Relaxed structures: MnFeCo4Ga2

The Fe and Ga atoms of MnFeCo4Ga2 were arranged in different patterns on the sites that they share. All patterns used one cell of 16 atoms with 6 of these sites, and the atoms and the lattice relaxed.

MnFeCo4Ga2 (R-3m), R-3m order with 100% unlike pairs, spin-polarized, relaxed in r2SCAN:
{"group": "R-3m", "cell": {"a": 4.015, "c": 19.671}, "sites": [["Co", "6c", 0, 0, 0.1264], ["Co", "6c", 0, 0, 0.3764], ["Fe", "3b", 0, 0, 0.5], ["Ga", "6c", 0, 0, 0.2514], ["Mn", "3a", 0, 0, 0]]}

MnFeCo4Ga2 (R-3m), R-3m order with 100% unlike pairs, spin-polarized, relaxed in PBEsol:
{"group": "R-3m", "cell": {"a": 3.985, "c": 19.516}, "sites": [["Co", "6c", 0, 0, 0.126], ["Co", "6c", 0, 0, 0.3759], ["Fe", "3b", 0, 0, 0.5], ["Ga", "6c", 0, 0, 0.251], ["Mn", "3a", 0, 0, 0]]}

MnFeCo4Ga2 (R3m), R3m order with 75% unlike pairs, spin-polarized, relaxed in PBEsol:
{"group": "R3m", "cell": {"a": 3.983, "c": 39.179}, "sites": [["Co", "3a", 0, 0, 0.0633], ["Co", "3a", 0, 0, 0.1874], ["Co", "3a", 0, 0, 0.3125], ["Co", "3a", 0, 0, 0.4371], ["Co", "3a", 0, 0, 0.5627], ["Co", "3a", 0, 0, 0.6867], ["Co", "3a", 0, 0, 0.8116], ["Co", "3a", 0, 0, 0.9391], ["Fe", "3a", 0, 0, 0.625], ["Fe", "3a", 0, 0, 0.7497], ["Ga", "3a", 0, 0, 0.1255], ["Ga", "3a", 0, 0, 0.2511], ["Ga", "3a", 0, 0, 0.3748], ["Ga", "3a", 0, 0, 0.8733], ["Mn", "3a", 0, 0, 0.0007], ["Mn", "3a", 0, 0, 0.4998]]}

MnFeCo4Ga2 (R-3m), R-3m order with 50% unlike pairs, spin-polarized, relaxed in PBEsol:
{"group": "R-3m", "cell": {"a": 3.985, "c": 39.28}, "sites": [["Co", "6c", 0, 0, 0.0627], ["Co", "6c", 0, 0, 0.1864], ["Co", "6c", 0, 0, 0.3121], ["Co", "6c", 0, 0, 0.439], ["Fe", "6c", 0, 0, 0.1249], ["Ga", "6c", 0, 0, 0.2486], ["Ga", "6c", 0, 0, 0.3734], ["Mn", "3a", 0, 0, 0], ["Mn", "3b", 0, 0, 0.5]]}

MnFeCo4Ga2 (R3m), R3m order with 50% unlike pairs, spin-polarized, relaxed in r2SCAN:
{"group": "R3m", "cell": {"a": 4.013, "c": 19.903}, "sites": [["Co", "3a", 0, 0, 0.1228], ["Co", "3a", 0, 0, 0.3765], ["Co", "3a", 0, 0, 0.6265], ["Co", "3a", 0, 0, 0.8734], ["Fe", "3a", 0, 0, 0.7496], ["Ga", "3a", 0, 0, 0.2534], ["Ga", "3a", 0, 0, 0.4983], ["Mn", "3a", 0, 0, 0.9995]]}

MnFeCo4Ga2 (R3m), R3m order with 50% unlike pairs, spin-polarized, relaxed in PBEsol:
{"group": "R3m", "cell": {"a": 3.984, "c": 19.628}, "sites": [["Co", "3a", 0, 0, 0.1259], ["Co", "3a", 0, 0, 0.3723], ["Co", "3a", 0, 0, 0.624], ["Co", "3a", 0, 0, 0.8781], ["Fe", "3a", 0, 0, 0.2498], ["Ga", "3a", 0, 0, 0.5017], ["Ga", "3a", 0, 0, 0.7471], ["Mn", "3a", 0, 0, 0.0009]]}
